Relaxed structures from a DFT study of these cases:
- an O vacancy with added 2 F near the interface of SiO2 on Si(001) (model 2)
- an O vacancy near the interface of SiO2 on Si(001) (model 2)

They can include metastable forms and reference structures, such as a clean host or a free molecule. Learned potentials proposed many of the starting structures, and made any amorphous part.

A periodic cell (FH6O84Si167, charge -1), relaxed in r2SCAN:
258
Lattice="12.1738 0 0 0 12.1738 0 0.0833 -0.0539 29.9199" pbc="T T T"
H 12.137 8.243 0.103
Si 9.087 6.988 0.215
Si 4.104 5.229 0.639
Si 7.1 10.772 0.587
O 7.852 7.938 0.694
Si 0.918 0.44 0.759
O 8.642 5.591 0.91
O 3.848 6.779 1.045
H 3.557 1.227 1.07
Si 10.087 3.024 1.081
Si 11.169 7.79 1.113
O 2.038 11.449 1.101
Si 4.936 1.766 1.19
Si 0.042 4.119 1.257
Si 10.933 11.659 1.285
O 2.973 9.106 1.862
Si 7.329 8.858 1.964
Si 6.158 0.071 2.222
Si 8.743 4.603 2.212
Si 1.135 2.33 2.3
Si 4.731 3.754 2.357
Si 3.53 7.654 2.385
Si 2.502 10.585 2.402
Si 9.918 1.166 2.479
Si 12.044 6.092 2.483
Si 10.979 9.675 2.492
Si 6.734 4.287 3.513
Si 5.574 8.011 3.494
Si 7.931 0.683 3.642
Si 9.028 9.192 3.648
Si 4.342 11.504 3.592
Si 2.951 3.01 3.673
Si 1.794 6.692 3.704
Si 10.261 5.471 3.826
Si 0.642 10.241 3.816
Si 11.644 1.826 3.873
Si 6.119 6.136 4.884
Si 3.668 1.167 4.965
Si 7.3 2.498 4.985
Si 2.39 4.847 5.042
Si 4.919 9.723 5.003
Si 8.479 11.008 5.023
Si 9.63 7.354 5.061
Si 0.037 12.115 5.124
Si 10.964 3.664 5.155
Si 1.219 8.448 5.164
Si 5.476 1.835 6.339
Si 4.284 5.488 6.303
Si 1.884 0.569 6.41
Si 9.102 3.045 6.42
Si 7.84 6.709 6.406
Si 11.499 7.895 6.434
Si 3.094 9.101 6.406
Si 6.684 10.365 6.396
Si 10.326 11.543 6.403
Si 0.613 4.279 6.478
Si 6.075 0.015 7.73
Si 4.871 3.663 7.706
Si 3.67 7.274 7.746
Si 9.72 1.2 7.753
Si 1.24 2.403 7.763
Si 8.49 4.877 7.762
Si 12.138 6.092 7.816
Si 7.262 8.539 7.767
Si 10.921 9.731 7.784
Si 2.464 10.927 7.772
Si 7.9 0.582 9.1
Si 11.567 1.783 9.103
Si 3.058 3.042 9.107
Si 6.68 4.242 9.116
Si 1.824 6.711 9.126
Si 5.453 7.918 9.134
Si 9.091 9.122 9.132
Si 0.603 10.335 9.116
Si 4.271 11.579 9.116
Si 10.31 5.464 9.15
Si 3.653 1.213 10.49
Si 7.264 2.379 10.461
Si 10.925 3.595 10.456
Si 2.43 4.864 10.461
Si 6.093 6.088 10.464
Si 9.709 7.311 10.493
Si 1.202 8.531 10.505
Si 4.847 9.762 10.482
Si 8.509 10.957 10.493
Si 12.172 12.144 10.501
Si 9.098 2.936 11.8
Si 0.58 4.237 11.787
Si 4.278 5.462 11.807
Si 6.668 10.38 11.833
Si 1.832 0.589 11.858
Si 5.464 1.793 11.879
Si 7.896 6.707 11.852
Si 11.523 7.934 11.861
Si 3.022 9.183 11.855
Si 10.348 11.518 11.875
Si 8.462 4.775 13.083
Si 12.094 6.049 13.128
Si 3.682 7.317 13.105
Si 9.71 1.146 13.237
Si 1.217 2.44 13.163
Si 4.876 3.648 13.206
Si 7.323 8.599 13.182
Si 10.959 9.731 13.319
Si 2.404 10.966 13.304
Si 6.025 12.133 13.278
Si 1.806 6.7 14.334
Si 10.235 5.352 14.446
Si 11.587 1.803 14.517
Si 3.035 3.058 14.53
Si 5.497 7.956 14.476
Si 7.877 0.505 14.621
Si 6.729 4.212 14.562
Si 9.093 9.153 14.667
Si 0.597 10.376 14.735
Si 4.213 11.531 14.719
Si 2.469 4.989 15.749
Si 6.32 6.188 15.775
Si 9.358 7.074 15.754
Si 1.204 8.365 15.849
Si 7.404 2.388 15.931
Si 10.953 3.6 15.876
Si 3.612 1.293 15.974
Si 4.802 9.599 16.038
Si 12.14 0.124 16.066
Si 8.467 10.948 16.168
O 7.838 6.639 16.367
Si 11.456 7.432 16.886
Si 4.196 6.061 17.008
Si 0.517 4.628 17.091
Si 5.506 1.976 17.215
Si 3.205 8.247 17.231
Si 9.375 2.5 17.284
Si 10.127 0.113 17.363
Si 1.741 1.008 17.394
Si 6.62 10.053 17.49
O 12.052 6.074 17.632
O 11.116 8.674 17.905
O 5.27 3.395 17.972
O 5.812 0.917 18.403
H 2.122 12.123 18.367
Si 1.407 3.106 18.631
O 9.217 3.28 18.739
Si 4.264 4.443 18.682
O 3.053 8.597 18.831
O 8.729 7.879 18.851
O 2.887 3.667 19.056
Si 7.207 8.412 19.14
Si 5.971 11.64 19.084
Si 10.154 8.555 19.195
O 6.214 7.134 19.373
Si 10.524 11.522 19.585
O 9.905 10.032 19.755
O 4.574 11.288 19.825
O 0.575 2.926 20.008
O 12.096 11.521 20.027
O 4.956 4.913 20.066
O 10.942 7.622 20.198
O 7.149 11.734 20.198
Si 8.982 3.214 20.349
Si 2.928 8.271 20.418
H 7.207 9.138 20.431
Si 5.419 6.371 20.585
O 9.698 0.178 20.701
O 7.925 2.028 20.652
O 1.432 7.736 20.702
O 4.077 7.229 20.906
O 8.332 4.56 20.979
O 2.345 12.129 20.966
Si 8.146 0.484 21.071
O 10.383 2.927 21.099
Si 3.641 11.158 21.138
O 3.138 9.631 21.243
Si 12.112 7.501 21.279
Si 11.95 2.677 21.395
Si 0.775 11.979 21.35
O 11.958 5.96 21.677
O 0.134 1.181 21.875
O 6.391 6.084 21.855
Si 7.406 4.877 22.29
H 7.915 0.254 22.497
O 11.721 8.533 22.451
O 0.718 10.87 22.511
O 4.492 11.504 22.452
O 0.208 3.629 22.617
O 6.628 3.523 22.721
Si 12.124 5.16 23.053
Si 11.988 9.842 23.35
O 5.148 1.551 23.596
O 8.297 5.305 23.575
O 1.2 5.837 23.794
O 10.627 10.599 23.76
Si 4.693 0.032 23.894
Si 6.199 2.68 24.04
O 10.852 5.39 24.006
Si 9.469 4.875 24.623
F 0.623 9.287 24.577
O 3.309 0.021 24.712
O 5.834 11.459 24.747
O 7.437 1.919 24.764
O 9.62 3.265 24.764
O 5.655 6.351 24.943
O 3.292 5.22 25.05
O 6.377 8.901 24.964
O 8.301 10.645 24.954
O 9.76 0.592 25.117
O 5.515 3.721 25.055
Si 9.829 11.132 25.073
Si 1.717 5.432 25.264
Si 8.927 1.954 25.412
Si 6.803 10.387 25.449
Si 4.803 5.084 25.511
O 0.989 4.029 25.633
Si 6.031 7.62 25.877
O 1.001 11.522 25.955
Si 2.599 11.451 25.966
O 9.214 5.57 26.064
O 3.331 10 26.105
O 1.385 6.632 26.294
O 10.515 10.373 26.306
O 2.903 2.703 26.75
Si 1.307 2.973 26.841
O 7.322 7.27 26.792
O 4.772 7.955 26.829
O 0.437 1.617 26.883
O 8.819 2.193 27.006
H 3.186 1.842 27.097
O 4.859 5.184 27.119
O 6.716 10.454 27.078
Si 8.295 6.085 27.297
O 2.697 0.06 27.415
Si 3.75 9.076 27.369
O 12.042 8.485 27.528
Si 0.992 0.189 27.571
Si 1.145 7.473 27.659
Si 11.273 9.924 27.656
O 7.402 4.833 27.818
O 2.455 8.364 28.009
O 5.608 2.902 28.063
O 0.935 3.837 28.15
Si 5.858 4.494 28.162
O 12.221 11.114 28.191
O 5.6 0.262 28.292
O 9.382 0.146 28.492
Si 8.951 1.706 28.529
O 9.182 6.671 28.525
O 4.532 9.966 28.491
Si 5.905 10.836 28.451
O 0.972 6.366 28.846
O 10.05 9.784 28.769
Si 5.955 1.661 29.035
O 1.123 0.887 29.17
O 7.549 1.758 29.332
Si 1.299 4.834 29.33
O 9.926 2.67 29.389
O 5.512 5.099 29.619
Si 9.463 11.093 29.588
O 2.887 4.689 29.721

A periodic cell (FH6O84Si167, charge -1), relaxed in r2SCAN:
258
Lattice="12.1738 0 0 0 12.1738 0 0.0833 -0.0539 29.9199" pbc="T T T"
H 12.157 8.176 0.052
Si 9.082 6.96 0.195
Si 7.032 10.745 0.554
Si 4.141 5.265 0.685
O 7.862 7.91 0.707
Si 0.96 0.374 0.762
O 8.655 5.556 0.888
Si 10.067 2.981 1.08
O 3.962 6.824 1.082
Si 11.187 7.747 1.076
H 3.542 1.238 1.156
Si 4.926 1.774 1.23
Si 0.035 4.058 1.172
O 2.066 11.405 1.151
Si 10.927 11.627 1.235
O 3.007 9.095 1.912
Si 7.327 8.847 1.958
Si 6.161 0.059 2.22
Si 8.752 4.586 2.206
Si 1.149 2.307 2.263
Si 4.748 3.766 2.387
Si 12.077 6.039 2.423
Si 3.576 7.65 2.432
Si 9.938 1.125 2.475
Si 11.013 9.646 2.456
Si 2.531 10.562 2.465
Si 6.758 4.278 3.53
Si 5.61 8.008 3.536
Si 7.946 0.657 3.638
Si 9.054 9.186 3.623
Si 4.37 11.499 3.622
Si 2.957 2.998 3.671
Si 1.809 6.658 3.685
Si 10.296 5.449 3.797
Si 0.648 10.216 3.829
Si 11.668 1.798 3.856
Si 6.146 6.122 4.905
Si 3.685 1.165 4.976
Si 7.327 2.48 4.986
Si 2.399 4.83 5.046
Si 9.659 7.338 5.034
Si 4.95 9.72 5.031
Si 8.507 10.99 5.021
Si 10.988 3.645 5.14
Si 0.061 12.101 5.127
Si 1.235 8.415 5.157
Si 5.5 1.831 6.345
Si 4.299 5.473 6.307
Si 1.904 0.559 6.419
Si 9.13 3.033 6.421
Si 7.877 6.699 6.405
Si 11.515 7.88 6.428
Si 3.109 9.087 6.404
Si 6.72 10.36 6.413
Si 10.348 11.538 6.405
Si 0.624 4.266 6.481
Si 6.106 0.014 7.741
Si 4.891 3.656 7.717
Si 3.687 7.266 7.746
Si 9.749 1.192 7.763
Si 1.257 2.396 7.77
Si 8.515 4.869 7.766
Si 12.15 6.083 7.818
Si 7.293 8.526 7.77
Si 10.949 9.723 7.778
Si 2.489 10.914 7.775
Si 7.93 0.586 9.115
Si 11.593 1.775 9.121
Si 3.075 3.035 9.116
Si 6.698 4.247 9.126
Si 1.839 6.711 9.124
Si 5.474 7.913 9.132
Si 9.12 9.119 9.127
Si 0.628 10.329 9.117
Si 4.3 11.569 9.121
Si 10.329 5.459 9.161
Si 3.671 1.2 10.494
Si 7.295 2.389 10.472
Si 10.951 3.595 10.469
Si 2.447 4.871 10.46
Si 6.106 6.096 10.479
Si 9.734 7.317 10.494
Si 1.23 8.532 10.511
Si 4.877 9.753 10.493
Si 8.533 10.945 10.494
Si 12.199 12.13 10.515
Si 9.123 2.959 11.82
Si 0.607 4.245 11.794
Si 4.278 5.482 11.82
Si 6.7 10.367 11.847
Si 1.863 0.563 11.879
Si 5.487 1.79 11.87
Si 7.916 6.733 11.855
Si 11.548 7.94 11.863
Si 3.049 9.185 11.871
Si 10.367 11.503 11.877
Si 1.252 2.436 13.148
Si 8.508 4.828 13.093
Si 12.126 6.066 13.132
Si 3.691 7.335 13.148
Si 9.713 1.133 13.22
Si 4.902 3.655 13.178
Si 7.352 8.601 13.228
Si 10.975 9.722 13.335
Si 6.033 12.125 13.268
Si 2.431 10.943 13.356
Si 1.802 6.732 14.381
Si 11.601 1.793 14.462
Si 3.084 3.032 14.511
Si 6.742 4.274 14.519
Si 10.275 5.428 14.471
Si 5.518 7.964 14.522
Si 7.866 0.517 14.604
Si 9.127 9.17 14.722
Si 0.597 10.348 14.774
Si 4.267 11.498 14.76
Si 2.54 4.977 15.698
Si 7.399 2.456 15.84
Si 10.972 3.602 15.786
Si 6.352 6.201 15.818
Si 9.401 7.112 15.88
Si 12.142 0.143 16.035
Si 3.667 1.278 15.978
Si 1.153 8.343 15.97
Si 4.852 9.568 16.134
Si 8.462 10.989 16.18
O 7.867 6.647 16.439
Si 0.609 4.485 16.965
Si 4.224 6.023 17.032
Si 11.482 7.293 17.139
Si 5.577 1.993 17.197
Si 9.341 2.611 17.187
Si 10.082 0.278 17.257
Si 3.199 8.206 17.291
Si 1.791 0.907 17.362
O 12.121 5.859 17.612
Si 6.716 9.975 17.588
O 5.312 3.326 18.092
O 6.101 0.856 18.223
H 2.158 11.951 18.252
Si 1.457 2.998 18.526
O 11.326 8.111 18.525
O 9.114 3.393 18.636
Si 4.27 4.4 18.712
O 2.961 8.478 18.889
O 2.888 3.608 19.044
Si 6.002 11.655 19.062
O 9.873 10.17 19.204
O 8.829 7.843 19.418
Si 7.278 8.398 19.374
Si 10.458 11.665 19.417
O 6.239 7.138 19.507
Si 10.234 8.649 19.569
O 4.506 11.561 19.673
O 0.47 2.917 19.804
O 12.03 11.706 19.842
O 4.887 4.937 20.105
Si 8.887 3.242 20.241
O 7.055 11.721 20.295
O 7.877 2.013 20.503
Si 2.939 8.347 20.513
H 7.08 9.209 20.596
O 9.629 0.103 20.667
Si 5.37 6.374 20.669
O 2.257 0.018 20.843
O 10.3 2.921 20.948
O 8.241 4.545 20.959
O 4.046 7.253 20.998
O 1.439 7.992 20.99
O 10.958 8.649 20.996
Si 3.627 11.333 21.021
Si 8.105 0.508 21.054
O 3.342 9.763 21.122
Si 11.878 2.755 21.213
Si 0.682 12.089 21.204
O 0.106 1.307 21.79
O 11.761 6.378 21.808
Si 12.194 7.935 21.772
O 6.315 6.027 21.945
O 0.129 3.852 22.297
Si 7.355 4.824 22.308
O 0.499 10.948 22.289
O 4.458 11.806 22.304
H 7.929 0.406 22.502
O 6.616 3.445 22.737
Si 12.033 5.291 22.959
O 12.228 8.623 23.239
O 8.268 5.246 23.581
Si 12.128 10.211 23.614
O 4.984 1.661 23.747
O 1.176 5.762 23.739
Si 4.535 0.112 23.845
F 2.738 10.081 23.803
O 10.573 10.685 23.773
O 10.824 5.31 24.011
Si 6.146 2.693 24.099
Si 9.439 4.807 24.625
O 3.156 0.07 24.68
O 5.664 11.461 24.651
O 7.353 1.872 24.813
O 9.562 3.194 24.768
O 8.124 10.666 24.845
O 5.486 6.417 25.002
O 6.213 8.92 24.999
O 0.738 10.625 24.964
Si 9.664 11.077 25.049
O 5.581 3.818 25.096
O 3.209 5.093 25.072
O 9.656 0.53 25.239
Si 1.636 5.371 25.226
Si 2.385 10.852 25.268
Si 6.632 10.427 25.392
Si 8.843 1.915 25.453
Si 4.724 5.096 25.546
O 0.876 3.992 25.662
H 2.984 1.529 25.852
Si 5.968 7.643 25.94
O 3.297 9.699 26.034
O 9.214 5.503 26.071
O 1.316 6.63 26.197
O 10.247 10.155 26.244
O 2.861 2.356 26.353
Si 1.363 2.827 26.706
O 7.358 7.272 26.691
O 2.083 11.659 26.779
O 0.385 1.52 26.854
O 8.742 2.208 27.039
O 6.577 10.547 27.028
O 4.858 7.927 27.078
O 4.739 5.159 27.16
Si 8.272 6.075 27.259
Si 3.689 9.001 27.409
O 11.994 8.461 27.491
Si 0.906 0.14 27.606
Si 1.08 7.404 27.601
Si 11.108 9.839 27.564
O 7.33 4.859 27.774
O 11.961 11.169 27.896
O 2.398 8.242 28.044
O 5.562 2.913 28.078
O 1.383 3.61 28.117
Si 5.804 4.503 28.162
O 5.442 0.286 28.331
Si 5.769 10.863 28.419
O 9.3 0.106 28.477
Si 8.874 1.668 28.539
O 9.147 6.654 28.504
O 4.374 10.031 28.483
O 0.863 6.194 28.691
O 9.987 9.73 28.773
O 1.307 0.659 29.118
Si 5.874 1.671 29.051
O 7.475 1.71 29.343
Si 1.349 4.731 29.252
O 9.875 2.606 29.399
O 5.519 5.098 29.634
Si 9.398 11.056 29.572
O 2.875 4.787 29.83

A periodic cell (FH6O84Si167, charge -1), relaxed in r2SCAN:
258
Lattice="12.1738 0 0 0 12.1738 0 0.0833 -0.0539 29.9199" pbc="T T T"
H 12.127 8.151 0.045
Si 9.071 6.949 0.22
O 7.863 7.967 0.632
Si 7.087 10.78 0.593
Si 0.922 0.371 0.75
Si 4.113 5.24 0.662
O 8.562 5.62 0.996
O 3.859 6.794 1.044
Si 10.046 3.003 1.052
Si 11.168 7.749 1.087
O 2.057 11.421 1.121
H 3.565 1.237 1.15
Si 4.947 1.781 1.243
Si 0.017 4.101 1.176
Si 10.916 11.626 1.25
Si 7.332 8.845 1.933
O 2.987 9.094 1.886
Si 6.174 0.071 2.241
Si 1.133 2.325 2.235
Si 8.732 4.577 2.24
Si 4.74 3.773 2.387
Si 3.544 7.642 2.403
Si 2.522 10.568 2.434
Si 9.926 1.148 2.459
Si 12.053 6.054 2.452
Si 11.004 9.645 2.464
Si 5.595 7.993 3.494
Si 6.743 4.266 3.551
Si 9.043 9.171 3.62
Si 4.36 11.498 3.607
Si 7.952 0.668 3.652
Si 2.941 2.999 3.656
Si 1.796 6.666 3.693
Si 11.661 1.807 3.84
Si 10.283 5.439 3.821
Si 0.647 10.221 3.817
Si 6.132 6.126 4.899
Si 3.671 1.163 4.963
Si 7.315 2.475 5.005
Si 2.388 4.828 5.042
Si 9.644 7.335 5.043
Si 4.939 9.708 5.004
Si 8.5 10.983 5.014
Si 10.983 3.637 5.149
Si 0.05 12.106 5.112
Si 1.226 8.424 5.157
Si 5.481 1.824 6.346
Si 4.287 5.473 6.302
Si 1.891 0.561 6.41
Si 9.121 3.032 6.428
Si 7.858 6.701 6.405
Si 11.505 7.882 6.427
Si 3.104 9.087 6.396
Si 6.704 10.355 6.396
Si 10.341 11.536 6.397
Si 0.617 4.265 6.484
Si 6.089 0.005 7.733
Si 4.878 3.654 7.713
Si 3.675 7.265 7.741
Si 9.737 1.187 7.761
Si 1.247 2.394 7.769
Si 8.502 4.871 7.766
Si 12.139 6.085 7.815
Si 7.277 8.529 7.766
Si 10.937 9.724 7.777
Si 2.478 10.915 7.766
Si 7.914 0.58 9.108
Si 11.58 1.776 9.118
Si 3.062 3.036 9.114
Si 6.685 4.244 9.122
Si 1.828 6.712 9.12
Si 5.46 7.913 9.128
Si 9.105 9.12 9.124
Si 0.618 10.33 9.112
Si 4.285 11.567 9.116
Si 10.315 5.463 9.158
Si 3.659 1.2 10.489
Si 7.279 2.384 10.465
Si 10.936 3.597 10.464
Si 2.434 4.872 10.456
Si 6.093 6.095 10.473
Si 9.718 7.318 10.494
Si 1.217 8.533 10.507
Si 4.86 9.752 10.488
Si 8.517 10.944 10.492
Si 12.188 12.131 10.511
Si 9.107 2.957 11.814
Si 0.592 4.25 11.789
Si 4.266 5.482 11.814
Si 6.682 10.367 11.842
Si 1.85 0.567 11.875
Si 5.471 1.79 11.867
Si 7.898 6.729 11.854
Si 11.535 7.941 11.858
Si 3.034 9.186 11.867
Si 10.354 11.504 11.872
Si 1.236 2.443 13.142
Si 8.485 4.82 13.092
Si 12.113 6.071 13.131
Si 3.68 7.335 13.14
Si 9.701 1.135 13.215
Si 4.887 3.656 13.175
Si 7.331 8.6 13.223
Si 10.963 9.723 13.33
Si 2.417 10.946 13.349
Si 6.014 12.124 13.264
Si 1.795 6.738 14.377
Si 11.589 1.796 14.457
Si 3.066 3.044 14.505
Si 6.721 4.267 14.529
Si 10.258 5.423 14.461
Si 5.497 7.966 14.522
Si 7.852 0.515 14.593
Si 9.111 9.168 14.708
Si 0.586 10.351 14.77
Si 4.247 11.502 14.758
Si 2.527 4.987 15.702
Si 7.378 2.439 15.847
Si 10.958 3.602 15.783
Si 6.332 6.203 15.818
Si 9.384 7.109 15.861
Si 12.13 0.145 16.029
Si 3.639 1.286 15.966
Si 1.152 8.349 15.965
Si 4.83 9.573 16.135
Si 8.448 10.984 16.162
O 7.852 6.648 16.428
Si 0.591 4.495 16.965
Si 4.204 6.041 17.045
Si 11.47 7.3 17.101
Si 10.065 0.273 17.234
Si 5.543 1.986 17.195
Si 9.328 2.604 17.181
Si 3.182 8.225 17.326
Si 1.772 0.919 17.363
O 12.101 5.871 17.603
Si 6.704 9.976 17.57
O 5.302 3.345 18.056
O 5.986 0.854 18.26
H 2.157 11.972 18.258
Si 1.443 3.013 18.529
O 11.313 8.161 18.456
O 9.11 3.377 18.634
Si 4.264 4.404 18.707
O 2.956 8.517 18.931
O 2.885 3.607 19.038
Si 5.972 11.627 19.059
O 9.849 10.178 19.199
O 8.819 7.833 19.346
Si 7.27 8.393 19.351
Si 10.441 11.673 19.391
O 6.226 7.139 19.507
Si 10.216 8.65 19.519
O 4.477 11.421 19.665
O 0.465 2.95 19.813
O 12.024 11.746 19.782
O 4.897 4.922 20.099
Si 8.882 3.226 20.241
O 7.031 11.722 20.282
O 7.861 2.006 20.502
O 9.617 0.119 20.635
Si 2.917 8.319 20.552
H 7.103 9.206 20.576
Si 5.372 6.359 20.669
O 10.295 2.909 20.946
O 10.943 8.597 20.933
O 2.242 12.106 20.895
Si 8.092 0.496 21.049
O 8.242 4.538 20.95
O 4.035 7.221 21.003
O 1.419 7.95 21.019
Si 3.626 11.265 21.038
Si 11.872 2.75 21.219
Si 0.643 12.062 21.184
O 3.308 9.706 21.259
O 0.122 1.3 21.767
O 11.731 6.347 21.81
Si 12.147 7.91 21.77
O 6.319 6.016 21.945
O 0.327 10.9 22.216
O 0.113 3.831 22.322
Si 7.371 4.819 22.307
O 4.533 11.762 22.265
H 7.917 0.385 22.495
O 6.626 3.442 22.739
Si 12.034 5.28 22.969
O 12.1 8.643 23.21
Si 11.631 10.22 23.411
O 9.997 10.356 23.358
O 8.301 5.248 23.567
O 1.204 5.766 23.701
Si 4.642 0.058 23.809
O 5.005 1.626 23.758
Si 6.182 2.665 24.096
O 10.862 5.318 24.062
O 3.199 11.986 24.504
Si 9.463 4.774 24.612
O 9.589 3.168 24.676
O 5.723 11.429 24.662
O 7.391 1.855 24.796
F 1.773 9.859 24.767
O 11.702 11.046 24.793
Si 9.883 11.027 24.922
O 3.314 5.221 24.971
O 5.664 6.419 25.012
O 8.199 10.906 24.991
O 9.802 0.542 25.089
O 5.588 3.792 25.088
O 6.407 8.941 25.064
Si 1.726 5.388 25.168
Si 8.928 1.848 25.36
Si 4.812 5.135 25.497
Si 6.769 10.482 25.455
O 1.077 3.953 25.592
Si 2.662 10.898 25.554
Si 6.137 7.648 25.961
O 9.227 5.398 26.092
O 1.351 6.6 26.178
O 3.812 9.945 26.152
O 10.064 9.937 26.217
O 2.922 2.325 26.633
O 0.438 1.548 26.776
Si 1.405 2.866 26.759
O 7.474 7.238 26.766
O 1.996 11.597 26.823
O 8.844 2.165 26.959
H 3.658 2.675 27.147
O 4.734 5.144 27.117
O 4.981 7.872 27.081
O 6.597 10.56 27.099
Si 8.322 5.981 27.293
Si 1.139 7.452 27.541
O 12.041 8.483 27.474
Si 3.896 8.996 27.459
Si 11.029 9.796 27.473
Si 0.777 0.156 27.566
O 7.316 4.789 27.773
O 11.827 11.195 27.75
O 2.47 8.342 27.85
O 5.416 2.905 28.084
O 1.155 3.686 28.123
Si 5.778 4.495 28.149
O 5.378 0.263 28.382
O 9.298 0.109 28.496
Si 8.888 1.672 28.473
Si 5.833 10.863 28.498
O 9.201 6.509 28.557
O 0.999 6.301 28.707
O 4.507 9.916 28.658
O 10.007 9.712 28.785
Si 5.848 1.665 29.046
O 1.19 0.633 29.084
O 7.452 1.764 29.212
Si 1.331 4.795 29.261
O 9.851 2.623 29.373
O 5.499 5.111 29.613
Si 9.429 11.047 29.564
O 2.89 4.691 29.76
